Relaxed structures: Pnma PtSi(011) on I-42d AgGaTe2(110)

4 cells of PtSi(011) on 3 of AgGaTe2(110), with [1-11] along [1-10]; the film is strained by +4.7% and −0.8% in the plane and −1.5% along its normal. The learned potential PET-MAD placed the film on the substrate, for up to three pairs of terminations. DFT then relaxed up to 6 Å on each side of the interface, with the rest of the substrate held and the rest of the film rigid, and the same atoms of each slab alone.

The interface (30 Ag, 30 Ga, 64 Pt, 64 Si and 60 Te atoms), relaxed in r2SCAN+rVV10:
248
Lattice="5.319 7.1821 0 -17.2063 7.1821 0 0 0 48" pbc="T T F"
Te -8.67 6.201 7.27
Te -1.161 6.201 7.27
Te -10.859 13.383 7.27
Te -3.732 2.854 7.88
Te -13.43 10.036 7.88
Te -5.922 10.036 7.88
Ga -8.952 3.987 8.417
Ga -1.444 3.987 8.417
Ga -11.142 11.169 8.417
Ag -14.039 7.337 8.493
Ag -6.53 7.337 8.493
Ag 0.978 7.337 8.493
Ag -9.468 6.928 9.824
Ag -1.96 6.928 9.824
Ag -11.657 14.11 9.824
Te 0.125 2.63 9.991
Te -9.573 9.812 9.991
Te -2.065 9.812 9.991
Ga -4.929 3.597 10.083
Ga 2.579 3.597 10.083
Ga -7.119 10.779 10.083
Te -12.216 6.217 10.191
Te -4.708 6.217 10.191
Te 2.801 6.217 10.191
Te -3.684 2.63 12.215
Te -13.382 9.812 12.215
Te -5.873 9.812 12.215
Ag -8.603 3.591 12.294
Ag -1.095 3.591 12.294
Ga -13.452 7.182 12.294
Ga -5.944 7.182 12.294
Ga 1.565 7.182 12.294
Ag -10.793 10.773 12.294
Te -8.439 6.348 12.373
Te -0.93 6.348 12.373
Te -10.628 13.53 12.373
Te -12.193 6.348 14.449
Te -4.684 6.348 14.449
Te 2.824 6.348 14.449
Ga 0 0 14.528
Ag -4.849 3.591 14.528
Ag 2.659 3.591 14.528
Ga -9.698 7.182 14.528
Ga -2.189 7.182 14.528
Ag -7.038 10.773 14.528
Te 0.07 2.63 14.607
Te -9.628 9.812 14.607
Te -2.119 9.812 14.607
Te -8.533 6.221 16.683
Te -1.024 6.221 16.683
Te -10.722 13.403 16.683
Te -3.59 2.757 16.842
Ga -8.603 3.591 16.763
Ga -1.095 3.591 16.763
Ag -13.452 7.182 16.763
Ag -5.944 7.182 16.763
Ag 1.565 7.182 16.763
Te -13.287 9.939 16.842
Te -5.779 9.939 16.842
Ga -10.793 10.773 16.763
Te 0.165 2.757 18.918
Te -9.533 9.939 18.918
Te -2.025 9.939 18.918
Ag 0 0 18.997
Ga -4.849 3.591 18.997
Ga 2.659 3.591 18.997
Ag -9.698 7.182 18.997
Ag -2.189 7.182 18.997
Ga -7.038 10.773 18.997
Te -12.287 6.221 19.076
Te -4.779 6.221 19.076
Te 2.73 6.221 19.076
Te -3.684 2.63 21.152
Ag -8.603 3.591 21.231
Ag -1.095 3.591 21.231
Ga -13.452 7.182 21.231
Ga -5.944 7.182 21.231
Ga 1.565 7.182 21.231
Te -13.382 9.812 21.152
Te -5.873 9.812 21.152
Ag -10.793 10.773 21.231
Te -8.439 6.348 21.31
Te -0.93 6.348 21.31
Te -10.628 13.53 21.31
Te -12.149 6.266 23.329
Te 2.831 6.284 23.317
Ag 2.615 3.552 23.447
Ag -4.919 3.704 23.37
Te -4.73 6.434 23.43
Te 0.056 2.572 23.516
Ga -9.682 7.209 23.481
Ga -2.201 7.182 23.482
Te -2.134 9.81 23.543
Ga -11.892 14.31 23.481
Te -9.644 9.854 23.611
Ag -7.004 10.646 23.555
Ag -13.622 7.156 25.423
Ag 1.406 7.066 25.513
Te -3.723 2.614 25.599
Ga -1.245 3.46 25.613
Te -1.146 6.102 25.641
Te -8.453 6.275 25.63
Ag -5.995 7.655 25.574
Ga -8.568 3.617 25.697
Te -13.246 9.896 25.692
Ga -10.791 10.835 25.827
Te -10.888 13.482 25.766
Te -5.757 10.32 26.033
Te -8.986 9.759 27.535
Te -5.106 5.929 27.73
Te 2.687 6.1 27.74
Ag -10.127 7.101 27.684
Te -2.043 9.547 27.766
Ga -14.645 10.594 27.777
Te -0.074 2.911 27.87
Ga -4.621 3.304 28.013
Te -12.876 6.696 28.084
Ag -2.276 6.598 28.166
Ag -0.086 0.1 28.426
Ga -6.449 11.486 28.463
Si -3.145 2.645 29.908
Si -9.585 6.219 29.918
Si -10.117 13.395 29.861
Si -4.119 6.227 30.043
Si -14.585 9.82 30.05
Si -3.344 9.825 30
Si 1.669 6.229 30.082
Si -9.118 9.804 30.09
Pt -5.246 11.266 30.644
Pt -13.575 7.556 30.747
Pt 0.667 4.075 30.811
Pt -4.968 4.057 30.925
Pt -2.32 7.637 30.857
Pt -7.931 7.654 30.905
Pt 3.416 7.678 30.911
Pt -10.897 11.287 30.884
Pt -2.247 4.749 30.979
Pt -16.325 8.349 31.033
Pt -5.091 8.345 31.016
Pt -7.842 4.72 31.105
Pt -10.736 8.322 31.135
Pt 0.591 8.34 31.125
Pt 3.416 4.73 31.209
Pt -8.124 11.812 31.176
Si -0.452 6.194 31.611
Si -12.623 9.747 31.647
Si -1.074 2.648 31.692
Si -11.659 6.152 31.727
Si -6.073 6.213 31.739
Si -1.38 9.745 31.713
Si -6.955 9.76 31.72
Si -11.967 13.383 31.775
Si -9.587 4.404 32.897
Si -14.617 7.98 32.888
Si -3.871 4.392 32.977
Si 1.681 4.421 32.951
Si -9.028 8.003 32.979
Si -3.386 8.009 32.965
Si 2.292 8.037 32.973
Si -9.866 11.597 32.987
Pt -4.862 2.303 33.832
Pt 0.818 2.295 33.813
Pt -13.498 5.902 33.812
Pt -7.914 5.913 33.803
Pt -2.252 5.924 33.793
Pt 3.389 5.92 33.844
Pt -5.176 9.469 33.804
Pt 0.521 6.524 33.869
Pt -10.805 9.491 33.855
Pt -13.609 10.068 33.899
Pt -2.008 2.915 33.984
Pt -10.75 6.498 34.012
Pt -5.126 6.504 33.993
Pt -7.99 10.077 33.984
Pt -2.38 10.099 33.952
Pt -11.024 13.699 34.014
Si -0.944 0.805 34.845
Si -5.987 4.372 34.841
Si -0.322 4.412 34.822
Si -12.558 7.986 34.827
Si -6.917 7.975 34.837
Si -1.29 7.993 34.821
Si -6.283 11.544 34.848
Si -11.934 11.562 34.844
Si -3.874 2.541 35.976
Si 1.758 2.541 35.976
Si -14.473 6.127 35.973
Si -8.842 6.127 35.973
Si -3.21 6.127 35.973
Si 2.421 6.127 35.973
Si -9.817 9.723 35.976
Si -4.186 9.723 35.976
Pt -7.774 4.025 36.812
Pt -2.143 4.025 36.812
Pt -16.288 7.584 36.829
Pt -10.656 7.584 36.829
Pt -5.025 7.584 36.829
Pt 0.606 7.584 36.829
Pt -13.718 11.207 36.812
Pt -8.086 11.207 36.812
Pt -1.946 1.016 37.036
Pt -10.588 4.626 37.031
Pt -4.957 4.626 37.031
Pt 0.675 4.626 37.031
Pt -13.521 8.198 37.036
Pt -7.89 8.198 37.036
Pt -2.259 8.198 37.036
Pt -10.9 11.808 37.031
Si -5.887 2.507 37.873
Si -0.255 2.507 37.873
Si -12.394 6.097 37.875
Si -6.763 6.097 37.875
Si -1.131 6.097 37.875
Si 4.5 6.097 37.875
Si -11.83 9.689 37.873
Si -6.199 9.689 37.873
Si -8.769 4.321 39.076
Si -3.137 4.321 39.076
Si 2.494 4.321 39.076
Si -15.298 7.923 39.092
Si -9.667 7.922 39.092
Si -4.036 7.923 39.092
Si 1.596 7.923 39.092
Si -9.081 11.504 39.076
Pt -1.96 2.232 39.772
Pt -10.646 5.794 39.775
Pt -5.015 5.794 39.775
Pt 0.617 5.794 39.775
Pt -13.535 9.415 39.772
Pt -7.904 9.415 39.772
Pt -2.272 9.415 39.772
Pt -10.958 12.976 39.775
Pt -4.854 2.835 39.988
Pt 0.777 2.835 39.988
Pt -13.45 6.432 39.978
Pt -7.819 6.432 39.978
Pt -2.188 6.432 39.978
Pt 3.444 6.432 39.978
Pt -10.798 10.017 39.988
Pt -5.167 10.017 39.988
Si -6.722 4.317 40.744
Si -1.091 4.317 40.744
Si -12.666 11.499 40.744
Si -7.034 11.499 40.744
Si -0.115 0.706 40.77
Si -11.69 7.888 40.77
Si -6.059 7.888 40.77
Si -0.427 7.888 40.77

The strained slab of Pnma PtSi(011) alone (64 Pt and 64 Si atoms), relaxed in r2SCAN+rVV10:
128
Lattice="5.319 7.1821 0 -17.2063 7.1821 0 0 0 24" pbc="T T F"
Si -3.134 2.58 6.535
Si -9.666 6.164 6.536
Si -4.035 6.164 6.536
Si 1.596 6.164 6.536
Si -14.709 9.762 6.535
Si -9.078 9.762 6.535
Si -3.446 9.762 6.535
Si -9.979 13.346 6.536
Pt -4.956 4.056 7.468
Pt 0.676 4.056 7.468
Pt -13.604 7.628 7.493
Pt -7.972 7.628 7.493
Pt -2.341 7.628 7.493
Pt 3.29 7.628 7.493
Pt -10.899 11.238 7.468
Pt -5.268 11.238 7.468
Pt 0.819 1.156 7.661
Pt -7.859 4.705 7.661
Pt -2.228 4.705 7.661
Pt 3.404 4.705 7.661
Pt -10.756 8.338 7.661
Pt -5.125 8.338 7.661
Pt 0.507 8.338 7.661
Pt -8.171 11.887 7.661
Si -1.089 2.592 8.275
Si -11.706 6.185 8.266
Si -6.075 6.185 8.266
Si -0.444 6.185 8.266
Si -12.664 9.774 8.275
Si -7.033 9.774 8.275
Si -1.401 9.774 8.275
Si -12.019 13.367 8.266
Si -9.551 4.432 9.539
Si -3.919 4.432 9.539
Si 1.712 4.432 9.539
Si -14.683 8.044 9.537
Si -9.052 8.044 9.537
Si -3.421 8.044 9.537
Si 2.211 8.044 9.537
Si -9.863 11.614 9.539
Pt -4.869 2.336 10.408
Pt 0.762 2.336 10.408
Pt -13.548 5.959 10.383
Pt -7.917 5.959 10.383
Pt -2.285 5.959 10.383
Pt 3.346 5.959 10.383
Pt -10.813 9.518 10.408
Pt -5.182 9.518 10.408
Pt -2.055 2.945 10.56
Pt -10.781 6.546 10.565
Pt -5.149 6.546 10.565
Pt 0.482 6.546 10.565
Pt -13.63 10.127 10.56
Pt -7.999 10.127 10.56
Pt -2.368 10.127 10.56
Pt -11.093 13.728 10.565
Si -0.995 0.839 11.41
Si -5.991 4.417 11.42
Si -0.36 4.417 11.42
Si -12.57 8.021 11.41
Si -6.939 8.021 11.41
Si -1.308 8.021 11.41
Si -11.935 11.599 11.42
Si -6.303 11.599 11.42
Si -3.892 2.583 12.555
Si 1.739 2.583 12.555
Si -14.491 6.17 12.552
Si -8.86 6.17 12.552
Si -3.229 6.17 12.552
Si 2.403 6.17 12.552
Si -9.836 9.766 12.555
Si -4.204 9.766 12.555
Pt -7.793 4.067 13.39
Pt -2.161 4.067 13.39
Pt -16.306 7.626 13.408
Pt -10.675 7.626 13.408
Pt -5.043 7.626 13.408
Pt 0.588 7.626 13.408
Pt -13.736 11.249 13.39
Pt -8.105 11.249 13.39
Pt -1.965 1.058 13.615
Pt -10.606 4.668 13.61
Pt -4.975 4.668 13.61
Pt 0.657 4.668 13.61
Pt -13.54 8.24 13.615
Pt -7.908 8.24 13.615
Pt -2.277 8.24 13.615
Pt -10.918 11.85 13.61
Si -5.905 2.549 14.452
Si -0.274 2.549 14.452
Si -12.412 6.139 14.454
Si -6.781 6.139 14.454
Si -1.15 6.139 14.454
Si 4.482 6.139 14.454
Si -11.848 9.731 14.452
Si -6.217 9.731 14.452
Si -8.787 4.364 15.655
Si -3.156 4.364 15.655
Si 2.476 4.364 15.655
Si -15.317 7.965 15.671
Si -9.685 7.965 15.671
Si -4.054 7.965 15.671
Si 1.577 7.965 15.671
Si -9.099 11.546 15.655
Pt -1.978 2.275 16.35
Pt -10.664 5.836 16.353
Pt -5.033 5.836 16.353
Pt 0.598 5.836 16.353
Pt -13.553 9.457 16.35
Pt -7.922 9.457 16.35
Pt -2.291 9.457 16.35
Pt -10.976 13.018 16.353
Pt -4.873 2.877 16.566
Pt 0.759 2.877 16.566
Pt -13.469 6.475 16.557
Pt -7.837 6.475 16.557
Pt -2.206 6.475 16.557
Pt 3.425 6.475 16.557
Pt -10.816 10.059 16.566
Pt -5.185 10.059 16.566
Si -0.134 0.749 17.349
Si -6.74 4.359 17.322
Si -1.109 4.359 17.322
Si -11.709 7.931 17.349
Si -6.077 7.931 17.349
Si -0.446 7.931 17.349
Si -12.684 11.541 17.322
Si -7.053 11.541 17.322
